Relaxed structures from a DFT study of Cl on O's site in amorphous Ga-Zn oxide (Ga:Zn = 1:5)

They can include metastable forms and reference structures, such as a clean host or a free molecule. Learned potentials proposed many of the starting structures, and made any amorphous part.

A periodic cell (ClGa12O77Zn60, charge +1), relaxed in r2SCAN:
150
Lattice="12.244 0 0 0 12.244 0 0 0 12.244" pbc="T T T"
O 2.703 9.752 0.04
O 7.701 10.282 0.077
Ga 0.91 3.588 0.255
Ga 3.835 8.306 0.337
O 10.338 9.884 0.337
O 5.115 12.014 0.267
Zn 5.832 10.234 0.412
O 0.05 0.33 0.728
Zn 7.709 2.673 0.747
O 0.871 5.364 0.676
Ga 8.813 8.945 0.762
O 9.528 2.319 1.06
Zn 5.776 4.536 1.148
Zn 2.733 5.801 1.147
Zn 11.475 6.282 1.315
O 9.69 5.584 1.503
O 5.216 8.825 1.633
Zn 11.291 11.191 1.637
O 3.144 1.373 1.753
O 0.55 2.788 1.838
O 0.344 9.779 1.824
Ga 1.238 1.073 1.922
O 4.045 4.675 1.866
O 2.713 7.666 1.893
Zn 2.257 9.833 1.931
Zn 5.195 0.745 1.971
O 6.262 2.5 2.027
O 9.496 11.876 2.077
O 6.481 5.961 2.512
Ga 9.526 1.408 2.636
O 8.294 8.973 2.578
Zn 6.604 7.872 2.711
Zn 3.489 3.014 2.845
Zn 8.418 5.595 2.89
O 6.042 11.485 2.908
Zn 7.963 11.004 2.974
O 12.135 6.873 3.056
Zn 12.002 8.852 3.344
Zn 4.952 9.877 3.299
O 1.041 0.276 3.543
Zn 1.896 7.091 3.534
O 3.158 10.481 3.492
Zn 0.114 3.481 3.605
Zn 4.919 5.382 3.556
O 10.832 2.066 3.731
O 8.13 1.52 3.859
Ga 6.739 2.82 3.948
O 2.019 3.658 3.994
O 4.988 3.514 4.192
O 7.941 4.234 4.312
Zn 2.718 0.051 4.408
Zn 10.822 6.373 4.39
O 8.873 6.732 4.466
O 5.98 8.61 4.488
Zn 9.075 8.658 4.457
O 4.391 0.929 4.62
O 3.448 6.221 4.603
Zn 11.903 0.795 4.748
Zn 9.649 3.334 4.784
O 11.198 4.507 4.783
O 1.23 8.445 4.787
O 10.871 9.212 4.815
Zn 5.994 12.017 4.836
O 7.888 11.204 4.943
Zn 2.517 9.77 5.193
Ga 2.65 4.699 5.317
Zn 8.85 0.565 5.572
Zn 4.79 7.489 5.602
Zn 7.651 5.67 5.674
O 6.5 2.278 5.929
Zn 6.959 9.682 5.925
Ga 4.642 2.195 5.956
O 10.665 12.218 5.982
Ga 0.003 8.482 6.164
O 2.172 11.452 6.196
O 0.44 1.788 6.281
O 11.303 6.876 6.326
O 3.717 8.856 6.388
O 9.341 2.434 6.465
O 5.862 6.131 6.55
O 5.612 10.963 6.502
O 3.629 3.642 6.559
Zn 11.637 4.91 6.648
O 8.699 9.031 6.565
Zn 10.129 10.482 6.605
O 1.369 4.924 6.661
Zn 1.676 2.917 7.111
Zn 0.462 11.938 7.062
Zn 9.687 7.408 7.238
O 11.982 10.006 7.206
Zn 3.785 11.229 7.238
Ga 7.701 2.481 7.33
Zn 11.052 1.977 7.407
O 8.462 5.966 7.449
O 4.423 0.999 7.511
Zn 4.604 5.072 7.625
O 7.907 0.705 7.819
O 1.148 7.956 7.869
Zn 6.157 12.236 7.863
Ga 2.941 8.48 7.984
O 10.956 3.913 8.157
Zn 1.624 6.078 8.186
Zn 6.835 6.786 8.22
O 3.541 6.775 8.417
O 11.931 0.607 8.666
O 7.481 3.607 8.716
Zn 9.129 4.65 8.745
O 9.742 10.845 8.708
Zn 8.615 9.371 8.78
O 2.015 2.628 8.928
Zn 12.004 8.958 8.913
O 3.405 10.011 8.939
O 10.241 8.099 9.024
O 6.903 8.633 8.974
Zn 3.59 1.511 9.156
Zn 9.002 0.259 9.291
O 4.43 4.428 9.424
Zn 5.287 9.675 9.564
O 5.949 11.469 9.619
Zn 11.347 11.375 9.842
O 1.082 5.319 9.858
Zn 0.841 1.463 9.983
Zn 11.608 4.327 9.956
O 6.33 6.158 10.004
Zn 2.667 4.043 10.089
Zn 6.234 4.078 10.172
Zn 4.392 6.34 10.172
O 0.406 10.058 10.392
O 9.882 5.222 10.482
O 2.421 0.407 10.565
Zn 2.322 10.722 10.643
O 4.764 1.967 10.656
Zn 10.226 7.165 10.683
O 10.157 0.252 10.922
Ga 5.644 0.415 10.919
Zn 6.908 7.786 10.897
Cl 7.661 1.445 11.001
O 12.072 2.824 11.155
Zn 1.2 6.586 11.313
O 5.23 8.731 11.281
O 3.185 6.772 11.617
O 11.784 7.412 11.84
O 2.589 3.366 11.873
O 8.545 7.497 11.869
Zn 3.297 1.555 11.988
O 7.075 4.291 12.037
Zn 8.738 5.368 12.098
Zn 10.941 1.578 12.174
Zn 12.192 9.284 12.151
Zn 9.136 11.514 12.186

A periodic cell (ClGa12O77Zn60, charge +1), relaxed in HSE06:
150
Lattice="12.244 0 0 0 12.244 0 0 0 12.244" pbc="T T T"
O 2.719 9.757 0.041
O 7.701 10.281 0.081
Ga 0.906 3.587 0.25
Ga 3.835 8.307 0.334
O 5.146 12.021 0.276
O 10.33 9.885 0.363
Zn 5.832 10.229 0.409
O 0.045 0.346 0.74
Zn 7.702 2.669 0.728
O 0.876 5.359 0.667
Ga 8.805 8.949 0.765
O 9.511 2.298 1.058
Zn 2.745 5.798 1.124
Zn 5.793 4.528 1.171
Zn 11.479 6.274 1.312
O 9.691 5.576 1.505
O 5.209 8.827 1.633
Zn 11.3 11.201 1.645
O 3.137 1.373 1.751
O 0.554 2.799 1.836
O 0.34 9.779 1.826
Ga 1.234 1.087 1.926
O 4.046 4.671 1.86
O 2.719 7.656 1.888
Zn 2.252 9.825 1.925
Zn 5.2 0.746 1.977
O 6.272 2.505 2.032
O 9.496 11.878 2.091
O 6.482 5.963 2.523
Ga 9.518 1.409 2.638
O 8.288 8.969 2.576
Zn 6.589 7.877 2.716
Zn 3.484 3.019 2.844
Zn 8.418 5.596 2.896
O 6.04 11.488 2.925
Zn 7.96 11.001 2.984
O 12.141 6.859 3.055
Zn 12.015 8.83 3.338
Zn 4.947 9.882 3.295
O 1.04 0.291 3.541
Zn 4.911 5.371 3.55
Zn 1.906 7.09 3.533
O 3.15 10.473 3.493
Zn 0.113 3.494 3.599
O 10.824 2.072 3.722
O 8.129 1.525 3.862
Ga 6.742 2.825 3.953
O 2.018 3.663 3.998
O 4.994 3.51 4.19
O 7.943 4.232 4.321
Zn 2.713 0.039 4.408
Zn 10.833 6.371 4.4
O 8.883 6.728 4.465
O 5.974 8.612 4.491
Zn 9.076 8.651 4.456
O 4.381 0.932 4.625
O 3.451 6.213 4.607
Zn 11.905 0.821 4.746
Zn 9.648 3.328 4.79
O 11.194 4.504 4.785
O 1.232 8.436 4.789
O 10.875 9.185 4.806
Zn 6.001 12.032 4.844
O 7.898 11.205 4.948
Zn 2.51 9.766 5.193
Ga 2.659 4.692 5.319
Zn 8.865 0.567 5.569
Zn 4.785 7.492 5.609
Zn 7.654 5.678 5.677
O 6.497 2.272 5.932
Zn 6.956 9.694 5.92
Ga 4.643 2.185 5.959
O 10.679 12.204 5.968
Ga -0.001 8.48 6.153
O 2.162 11.444 6.195
O 0.442 1.79 6.288
O 11.316 6.873 6.333
O 3.713 8.862 6.391
O 9.341 2.422 6.47
O 5.613 10.972 6.5
O 3.639 3.637 6.552
Zn 11.655 4.905 6.639
O 5.862 6.138 6.554
O 8.697 9.027 6.558
Zn 10.129 10.477 6.602
O 1.385 4.919 6.664
Zn 1.685 2.917 7.113
Zn 0.442 11.933 7.057
Zn 9.697 7.408 7.232
O 11.975 9.992 7.198
Zn 3.781 11.222 7.226
Ga 7.702 2.474 7.327
Zn 11.06 1.982 7.412
O 8.467 5.977 7.448
O 4.412 0.992 7.511
Zn 4.606 5.066 7.627
O 7.893 0.711 7.827
O 1.156 7.963 7.871
Zn 6.145 12.24 7.87
Ga 2.941 8.483 7.982
O 10.961 3.915 8.151
Zn 1.631 6.088 8.183
Zn 6.84 6.798 8.214
O 3.544 6.782 8.408
O 11.928 0.607 8.672
O 7.487 3.616 8.695
Zn 9.138 4.653 8.733
O 9.735 10.849 8.703
Zn 8.629 9.357 8.771
O 2.023 2.622 8.926
Zn 12.006 8.96 8.906
O 3.41 10.004 8.938
O 10.243 8.098 9.023
O 6.907 8.641 8.974
Zn 3.582 1.488 9.162
Zn 8.967 0.235 9.305
O 4.437 4.44 9.433
Zn 5.292 9.683 9.572
O 5.955 11.475 9.629
O 1.087 5.317 9.85
Zn 11.324 11.385 9.843
Zn 0.843 1.468 9.978
Zn 11.61 4.328 9.95
O 6.332 6.171 9.997
Zn 2.675 4.032 10.089
Zn 6.257 4.11 10.16
Zn 4.393 6.351 10.16
O 0.384 10.061 10.393
O 9.885 5.226 10.476
O 2.406 0.398 10.568
Zn 2.304 10.714 10.643
O 4.746 1.944 10.659
Zn 10.224 7.167 10.685
O 10.129 0.248 10.935
Ga 5.652 0.418 10.926
Zn 6.912 7.793 10.889
Cl 7.647 1.486 10.965
O 12.067 2.828 11.155
Zn 1.199 6.572 11.309
O 5.233 8.731 11.285
O 3.19 6.78 11.613
O 11.787 7.41 11.836
O 2.578 3.357 11.871
O 8.547 7.506 11.871
Zn 3.288 1.548 11.986
O 7.079 4.3 12.039
Zn 8.746 5.37 12.097
Zn 10.934 1.581 12.167
Zn 12.167 9.282 12.153
Zn 9.134 11.518 12.223

A periodic cell (Ga12O78Zn60), relaxed in r2SCAN:
150
Lattice="12.244 0 0 0 12.244 0 0 0 12.244" pbc="T T T"
O 2.711 9.772 0.035
O 7.6 10.279 0.11
Ga 0.985 3.547 0.234
O 4.998 12.096 0.222
Ga 3.81 8.3 0.336
O 10.272 9.932 0.275
Zn 7.673 2.377 0.391
Zn 5.722 10.289 0.4
O 0.906 5.33 0.638
O 0.08 0.34 0.716
Ga 8.771 8.992 0.736
O 9.511 2.379 0.99
Zn 2.763 5.792 1.128
Zn 5.854 4.375 1.153
Zn 11.493 6.237 1.296
O 9.703 5.561 1.492
Zn 11.22 11.219 1.517
O 5.183 8.838 1.637
O 3.143 1.375 1.781
O 0.555 2.791 1.824
O 4.083 4.651 1.81
O 0.299 9.799 1.77
Ga 1.246 1.071 1.927
O 2.689 7.653 1.876
Zn 2.212 9.857 1.907
Zn 5.206 0.762 1.965
O 6.315 2.467 1.954
O 9.446 11.932 2.053
O 6.498 5.962 2.464
Ga 9.499 1.488 2.566
O 8.285 9 2.579
Zn 6.602 7.884 2.68
Zn 3.486 3.024 2.834
Zn 8.425 5.604 2.878
O 6.014 11.49 2.904
O 12.144 6.831 3.043
Zn 7.941 11.019 2.962
Zn 12.002 8.822 3.267
Zn 4.928 9.879 3.301
Zn 4.927 5.389 3.493
Zn 1.892 7.086 3.532
O 3.124 10.473 3.483
O 1.031 0.295 3.557
Zn 0.099 3.503 3.586
O 10.808 2.087 3.706
O 8.127 1.542 3.818
Ga 6.748 2.829 3.899
O 2.009 3.697 3.962
O 5.009 3.516 4.142
O 7.94 4.246 4.313
Zn 2.703 0.042 4.413
Zn 10.812 6.402 4.402
O 8.859 6.751 4.459
O 5.981 8.618 4.479
Zn 9.054 8.689 4.471
O 4.367 0.929 4.632
O 3.466 6.218 4.576
Zn 11.881 0.818 4.742
O 10.876 9.158 4.734
Zn 9.643 3.348 4.802
O 11.188 4.523 4.787
O 1.209 8.436 4.786
Zn 5.974 12.032 4.843
O 7.858 11.243 4.94
Zn 2.505 9.75 5.192
Ga 2.646 4.709 5.304
Zn 8.875 0.595 5.464
Zn 4.801 7.484 5.593
Zn 7.658 5.69 5.679
O 6.503 2.255 5.915
Zn 6.947 9.698 5.929
Ga 4.648 2.18 5.971
O 10.648 12.223 5.984
Ga 12.158 8.532 6.11
O 2.151 11.429 6.201
O 0.417 1.806 6.271
O 11.271 6.894 6.355
O 3.714 8.841 6.375
O 9.311 2.387 6.455
O 3.635 3.645 6.522
O 5.595 10.968 6.511
O 5.867 6.137 6.556
O 8.698 9.081 6.565
O 1.367 4.926 6.654
Zn 11.626 4.921 6.656
Zn 10.011 10.611 6.821
Zn 1.679 2.905 7.105
Zn 0.45 11.926 7.06
O 11.881 10.014 7.21
Ga 7.681 2.467 7.347
Zn 9.663 7.467 7.283
Zn 3.766 11.257 7.263
Zn 11.027 1.942 7.426
O 4.414 1.001 7.516
O 8.466 5.991 7.461
Zn 4.593 5.082 7.609
O 1.134 7.994 7.877
Zn 6.149 12.213 7.891
O 7.831 0.785 8.038
Ga 2.934 8.487 7.975
O 10.931 3.9 8.147
Zn 1.603 6.11 8.166
Zn 6.827 6.753 8.266
O 3.527 6.779 8.407
O 11.961 0.59 8.663
O 7.459 3.622 8.717
Zn 9.103 4.653 8.759
O 9.572 10.973 8.813
O 2.071 2.587 8.901
Zn 12.001 8.986 8.922
Zn 8.57 9.415 8.906
O 3.395 10.016 8.931
O 6.884 8.615 9.007
O 10.211 8.157 9.073
Zn 3.708 1.548 9.218
O 4.383 4.417 9.387
Zn 8.731 0.389 9.649
Zn 5.276 9.689 9.598
O 5.902 11.482 9.652
O 1.072 5.31 9.831
Zn 11.601 4.306 9.946
Zn 11.231 11.426 9.857
Zn 0.901 1.427 9.966
O 6.303 6.115 10.033
Zn 2.63 4.03 10.071
Zn 6.136 3.896 10.177
Zn 4.38 6.311 10.165
O 0.369 10.123 10.383
O 2.511 0.418 10.549
O 9.888 5.214 10.485
O 5.017 2.029 10.623
Zn 2.317 10.738 10.635
Zn 10.173 7.166 10.716
Zn 6.868 7.741 10.936
O 10.155 0.312 10.996
Ga 5.916 0.467 10.985
O 12.131 2.818 11.127
Zn 1.186 6.579 11.293
O 5.201 8.719 11.292
O 7.643 0.892 11.383
O 3.163 6.772 11.597
O 2.653 3.266 11.834
O 11.775 7.401 11.835
O 8.522 7.493 11.894
Zn 3.442 1.461 11.991
O 7.105 4.15 11.966
Zn 8.744 5.237 12.111
Zn 12.109 9.296 12.104
Zn 10.971 1.619 12.18
Zn 8.886 11.711 12.234

A periodic cell (Ga12O78Zn60), relaxed in HSE06:
150
Lattice="12.244 0 0 0 12.244 0 0 0 12.244" pbc="T T T"
O 2.724 9.773 0.036
Zn 8.882 11.72 0.009
O 7.6 10.287 0.119
Ga 0.979 3.546 0.229
O 5.005 12.097 0.231
Ga 3.809 8.301 0.335
O 10.268 9.933 0.297
Zn 7.67 2.378 0.386
Zn 5.721 10.284 0.398
O 0.908 5.325 0.628
O 0.076 0.355 0.733
Ga 8.764 9.001 0.738
O 9.502 2.369 0.991
Zn 2.772 5.788 1.106
Zn 5.865 4.37 1.167
Zn 11.493 6.23 1.291
O 9.701 5.553 1.488
Zn 11.223 11.226 1.524
O 5.176 8.841 1.638
O 3.136 1.38 1.779
O 0.557 2.803 1.823
O 4.084 4.647 1.804
O 0.302 9.804 1.768
Ga 1.243 1.088 1.934
O 2.699 7.64 1.872
Zn 2.212 9.864 1.899
Zn 5.206 0.76 1.968
O 6.321 2.468 1.961
O 9.444 11.939 2.062
O 6.497 5.963 2.47
Ga 9.494 1.491 2.568
O 8.278 8.997 2.574
Zn 6.589 7.888 2.684
Zn 3.481 3.031 2.833
Zn 8.423 5.604 2.879
O 6.012 11.495 2.92
O 12.149 6.817 3.039
Zn 7.938 11.018 2.966
Zn 12.012 8.797 3.245
Zn 4.926 9.884 3.299
Zn 4.92 5.379 3.486
Zn 1.902 7.087 3.53
O 3.119 10.467 3.486
O 1.035 0.316 3.559
Zn 0.097 3.515 3.582
O 10.802 2.091 3.702
O 8.129 1.551 3.82
Ga 6.75 2.835 3.901
O 2.008 3.705 3.966
O 5.015 3.514 4.139
O 7.939 4.244 4.319
Zn 2.7 0.032 4.417
Zn 10.819 6.402 4.408
O 8.864 6.745 4.454
O 5.978 8.62 4.483
Zn 9.052 8.682 4.467
O 4.361 0.932 4.64
O 3.468 6.211 4.581
Zn 11.883 0.839 4.742
O 10.878 9.128 4.706
Zn 9.64 3.343 4.807
O 11.181 4.523 4.789
O 1.208 8.431 4.783
O 7.867 11.246 4.941
Zn 5.982 12.047 4.85
Zn 2.497 9.746 5.193
Ga 2.654 4.704 5.305
Zn 8.891 0.596 5.452
Zn 4.798 7.489 5.599
Zn 7.66 5.697 5.68
O 6.501 2.248 5.921
Zn 6.947 9.71 5.926
Ga 4.65 2.172 5.976
O 10.659 12.208 5.972
Ga 12.143 8.535 6.084
O 2.146 11.421 6.204
O 0.418 1.81 6.278
O 11.281 6.898 6.36
O 3.712 8.848 6.377
O 9.311 2.376 6.459
O 3.644 3.642 6.515
O 5.601 10.979 6.512
Zn 11.64 4.92 6.647
O 5.868 6.144 6.559
O 8.7 9.079 6.553
O 1.381 4.922 6.657
Zn 10.005 10.612 6.833
Zn 1.686 2.907 7.108
Zn 0.435 11.918 7.057
O 11.872 9.996 7.197
Ga 7.683 2.458 7.346
Zn 9.669 7.47 7.28
Zn 3.767 11.248 7.253
Zn 11.034 1.947 7.429
O 4.407 0.997 7.516
O 8.47 5.999 7.459
Zn 4.595 5.077 7.608
O 1.146 7.998 7.89
Zn 6.141 12.218 7.902
Ga 2.937 8.49 7.973
O 7.82 0.792 8.054
O 10.935 3.904 8.141
Zn 1.613 6.117 8.164
Zn 6.831 6.763 8.261
O 3.534 6.785 8.396
O 11.963 0.587 8.666
O 7.466 3.623 8.703
Zn 9.108 4.655 8.748
O 9.563 10.976 8.816
O 2.078 2.582 8.901
Zn 12.005 8.982 8.911
Zn 8.586 9.403 8.924
O 3.401 10.007 8.93
O 6.89 8.619 9.011
O 10.211 8.156 9.076
Zn 3.703 1.53 9.222
O 4.384 4.428 9.391
Zn 5.282 9.691 9.606
Zn 8.715 0.381 9.662
O 5.891 11.487 9.661
O 1.076 5.31 9.823
Zn 11.602 4.307 9.939
Zn 11.22 11.432 9.857
Zn 0.903 1.432 9.963
O 6.303 6.118 10.025
Zn 2.633 4.021 10.07
Zn 6.147 3.915 10.165
Zn 4.38 6.321 10.153
O 0.355 10.119 10.379
O 9.889 5.215 10.479
O 2.501 0.411 10.553
O 5.005 2.018 10.625
Zn 2.304 10.731 10.634
Zn 10.17 7.165 10.722
Zn 6.868 7.735 10.933
O 10.147 0.309 11.005
Ga 5.909 0.467 10.992
O 12.126 2.822 11.128
Zn 1.187 6.568 11.29
O 5.204 8.715 11.297
O 7.632 0.889 11.386
O 3.168 6.778 11.594
O 2.64 3.261 11.832
O 11.779 7.4 11.831
O 8.524 7.512 11.892
Zn 3.436 1.459 11.989
O 7.105 4.151 11.964
Zn 8.757 5.217 12.105
Zn 12.091 9.294 12.103
Zn 10.968 1.621 12.178

A periodic cell (ClGa12O77Zn60, charge -1), relaxed in r2SCAN:
150
Lattice="12.244 0 0 0 12.244 0 0 0 12.244" pbc="T T T"
O 2.707 9.742 0.045
Zn 8.558 12.008 0.062
Ga 1.005 3.503 0.241
O 4.952 12.127 0.213
Ga 3.837 8.292 0.345
O 10.315 9.896 0.261
Zn 7.527 2.123 0.39
Zn 5.654 10.315 0.437
O 7.555 10.444 0.426
O 0.942 5.294 0.638
O 0.007 0.396 0.655
Ga 8.776 9.096 0.763
O 9.422 2.403 0.912
Zn 2.79 5.778 1.149
Zn 5.886 4.34 1.155
Zn 11.511 6.218 1.293
Zn 11.165 11.236 1.42
O 9.737 5.458 1.489
O 5.163 8.838 1.674
O 3.093 1.338 1.815
O 4.108 4.62 1.808
O 0.29 9.842 1.802
Ga 1.18 1.056 1.916
O 0.587 2.804 1.854
O 2.674 7.639 1.892
Zn 2.202 9.798 1.925
Zn 5.098 0.714 2.043
O 6.26 2.415 2.025
O 9.437 11.995 2.018
O 6.516 5.96 2.446
Ga 9.536 1.541 2.539
O 8.307 8.979 2.616
Zn 6.611 7.888 2.691
Zn 3.483 3.006 2.849
Zn 8.434 5.591 2.865
Zn 7.922 11.028 2.909
O 12.129 6.866 3.036
O 5.984 11.502 2.977
Zn 11.991 8.868 3.305
Zn 4.924 9.874 3.364
O 0.937 0.266 3.539
Zn 4.96 5.385 3.487
O 3.103 10.444 3.493
Zn 0.142 3.534 3.601
Zn 1.894 7.067 3.552
O 10.847 2.143 3.674
O 8.219 1.57 3.832
Ga 6.744 2.787 3.892
O 2.043 3.712 4.007
O 5.002 3.532 4.177
O 7.914 4.231 4.329
Zn 2.606 0.006 4.389
Zn 10.824 6.404 4.402
O 8.875 6.719 4.47
O 5.962 8.586 4.503
Zn 9.062 8.675 4.47
O 4.263 0.872 4.603
O 3.505 6.223 4.586
Zn 11.839 0.853 4.767
Zn 9.651 3.354 4.799
O 11.218 4.535 4.795
O 1.213 8.42 4.793
O 10.879 9.182 4.8
O 7.915 11.165 4.897
Zn 6.032 12.087 4.9
Zn 2.497 9.742 5.213
Ga 2.768 4.69 5.342
Zn 8.819 0.563 5.541
O 6.47 1.953 5.713
Zn 7.664 5.672 5.701
Zn 4.788 7.47 5.681
Ga 4.612 2.08 5.937
Zn 6.955 9.683 5.91
O 10.626 0.002 6.012
Ga 12.223 8.514 6.168
O 2.109 11.425 6.218
O 0.398 1.798 6.328
O 11.299 6.899 6.358
O 3.718 8.884 6.41
O 9.29 2.526 6.509
O 3.677 3.55 6.548
O 5.635 10.969 6.535
Zn 11.764 4.965 6.623
O 5.902 6.129 6.571
O 8.692 9.001 6.576
O 1.489 4.953 6.686
Zn 10.056 10.518 6.674
Zn 1.682 2.916 7.129
Zn 0.401 11.946 7.109
Ga 7.577 2.424 7.22
O 11.91 10.011 7.229
Zn 3.774 11.257 7.197
Zn 9.682 7.397 7.303
O 4.433 0.951 7.541
Zn 11.003 2.006 7.484
O 8.481 5.907 7.531
Zn 5.019 4.638 7.622
O 7.856 0.652 7.681
O 1.186 8.024 7.895
Zn 6.121 12.186 7.99
O 11.108 3.974 8.125
Ga 2.986 8.588 8.057
O 6.624 3.619 8.16
Zn 1.809 6.137 8.195
Zn 6.795 6.734 8.287
O 3.597 6.942 8.52
O 11.887 0.587 8.742
Zn 9.298 4.675 8.734
O 9.655 10.858 8.718
O 2.098 2.535 8.91
Zn 11.996 8.962 8.943
Zn 8.614 9.321 8.862
O 6.892 8.606 9.022
O 3.522 10.127 8.977
O 10.239 8.077 9.101
Zn 8.759 0.213 9.33
Zn 3.745 1.51 9.258
O 4.34 4.454 9.44
Zn 5.422 9.832 9.663
Cl 8.883 2.635 9.822
O 1.156 5.329 9.836
O 6.358 11.571 9.824
Zn 11.177 11.382 9.942
Zn 0.91 1.402 9.976
Zn 11.695 4.346 9.961
Zn 2.633 3.985 10.095
O 6.362 6.057 10.066
Zn 6.106 3.813 10.17
Zn 4.42 6.3 10.154
O 0.37 10.114 10.404
O 2.511 0.39 10.549
O 9.991 5.24 10.549
O 5.122 1.968 10.589
Zn 2.328 10.723 10.652
Zn 10.123 7.182 10.838
O 9.898 0.187 11.002
Zn 6.867 7.695 10.961
O 12.124 2.809 11.133
Ga 6.209 0.588 11.22
Zn 1.239 6.573 11.313
O 5.249 8.786 11.319
O 3.227 6.758 11.639
O 2.661 3.159 11.835
O 11.822 7.378 11.861
O 8.512 7.657 11.902
Zn 3.478 1.363 12.003
Zn 10.856 1.59 12.017
O 7.116 3.979 11.985
Zn 8.95 4.722 12.146
Zn 12.143 9.262 12.143

A periodic cell (ClGa12O77Zn60, charge -1), relaxed in HSE06:
150
Lattice="12.244 0 0 0 12.244 0 0 0 12.244" pbc="T T T"
O 2.717 9.745 0.045
Zn 8.596 11.982 0.082
Ga 1.003 3.503 0.239
O 4.961 12.129 0.215
Ga 3.839 8.297 0.339
O 10.306 9.905 0.285
Zn 7.54 2.15 0.383
Zn 5.66 10.314 0.435
O 7.558 10.436 0.417
O 0.943 5.291 0.629
O 0.008 0.402 0.673
Ga 8.771 9.093 0.765
O 9.423 2.366 0.93
Zn 2.797 5.78 1.129
Zn 5.891 4.334 1.176
Zn 11.509 6.212 1.287
Zn 11.176 11.239 1.442
O 9.723 5.468 1.476
O 5.158 8.84 1.669
O 3.093 1.339 1.813
O 4.101 4.618 1.806
O 0.291 9.836 1.801
Ga 1.184 1.068 1.922
O 0.595 2.812 1.853
O 2.683 7.631 1.893
Zn 2.202 9.786 1.921
Zn 5.117 0.717 2.034
O 6.27 2.421 2.034
O 9.439 11.981 2.045
O 6.512 5.96 2.454
Ga 9.528 1.525 2.554
O 8.299 8.971 2.613
Zn 6.596 7.889 2.695
Zn 3.477 3.009 2.852
Zn 8.43 5.59 2.868
Zn 7.92 11.018 2.926
O 12.132 6.849 3.033
O 5.985 11.502 2.986
Zn 11.999 8.84 3.292
Zn 4.922 9.875 3.357
O 0.942 0.282 3.54
Zn 4.948 5.374 3.483
O 3.098 10.432 3.497
Zn 0.141 3.535 3.601
Zn 1.901 7.064 3.552
O 10.84 2.141 3.673
O 8.217 1.573 3.846
Ga 6.744 2.791 3.9
O 2.041 3.712 4.016
O 5.004 3.529 4.175
O 7.914 4.229 4.332
Zn 10.832 6.399 4.41
Zn 2.608 12.235 4.388
O 8.882 6.713 4.467
O 5.957 8.586 4.505
Zn 9.061 8.665 4.469
O 4.259 0.872 4.614
O 3.503 6.212 4.592
Zn 11.84 0.866 4.766
Zn 9.649 3.346 4.802
O 11.214 4.53 4.796
O 1.211 8.414 4.792
O 10.881 9.155 4.78
O 7.915 11.167 4.908
Zn 6.034 12.094 4.904
Zn 2.492 9.734 5.215
Ga 2.773 4.681 5.346
Zn 8.821 0.566 5.553
O 6.466 1.959 5.72
Zn 7.665 5.675 5.702
Zn 4.784 7.467 5.684
Ga 4.612 2.07 5.943
Zn 6.949 9.69 5.91
O 10.63 12.239 6.003
Ga 12.208 8.516 6.146
O 2.106 11.417 6.216
O 0.4 1.798 6.332
O 11.309 6.896 6.361
O 3.716 8.884 6.411
O 9.288 2.528 6.517
O 3.684 3.544 6.542
O 5.631 10.973 6.538
Zn 11.776 4.96 6.615
O 5.903 6.131 6.575
O 8.691 8.999 6.569
O 1.499 4.946 6.689
Zn 10.049 10.523 6.685
Zn 1.687 2.915 7.133
Zn 0.392 11.944 7.101
Ga 7.578 2.425 7.223
O 11.902 10.001 7.213
Zn 3.771 11.254 7.194
Zn 9.689 7.397 7.294
O 4.428 0.947 7.545
Zn 11.008 2.008 7.489
O 8.487 5.912 7.527
Zn 5.024 4.63 7.625
O 7.853 0.661 7.682
O 1.192 8.033 7.895
Zn 6.12 12.194 7.984
O 11.113 3.974 8.122
Ga 2.986 8.59 8.053
O 6.632 3.619 8.162
Zn 1.806 6.147 8.193
Zn 6.804 6.737 8.286
O 3.591 6.948 8.514
O 11.901 0.588 8.741
Zn 9.302 4.667 8.721
O 9.642 10.869 8.716
O 2.105 2.535 8.911
Zn 12.003 8.966 8.929
Zn 8.626 9.315 8.857
O 6.897 8.613 9.018
O 3.524 10.121 8.974
O 10.242 8.085 9.09
Zn 3.741 1.499 9.263
Zn 8.721 0.2 9.351
O 4.34 4.461 9.444
Zn 5.428 9.837 9.662
Cl 8.88 2.636 9.826
O 1.153 5.33 9.832
O 6.37 11.581 9.821
Zn 11.168 11.396 9.926
Zn 0.917 1.41 9.977
Zn 11.69 4.343 9.959
Zn 2.633 3.984 10.094
O 6.359 6.069 10.062
Zn 4.419 6.309 10.142
Zn 6.099 3.808 10.169
O 0.355 10.117 10.4
O 9.987 5.253 10.53
O 2.509 0.386 10.554
O 5.116 1.962 10.592
Zn 2.317 10.719 10.651
Zn 10.132 7.191 10.825
Zn 6.869 7.705 10.95
O 9.899 0.192 11.001
O 12.123 2.811 11.137
Ga 6.21 0.592 11.222
Zn 1.237 6.564 11.312
O 5.251 8.793 11.319
O 3.231 6.768 11.637
O 2.651 3.156 11.832
O 11.824 7.382 11.857
O 8.517 7.665 11.893
Zn 3.477 1.361 12.004
Zn 10.856 1.592 12.027
O 7.109 4.002 11.984
Zn 8.917 4.793 12.118
Zn 12.121 9.268 12.139
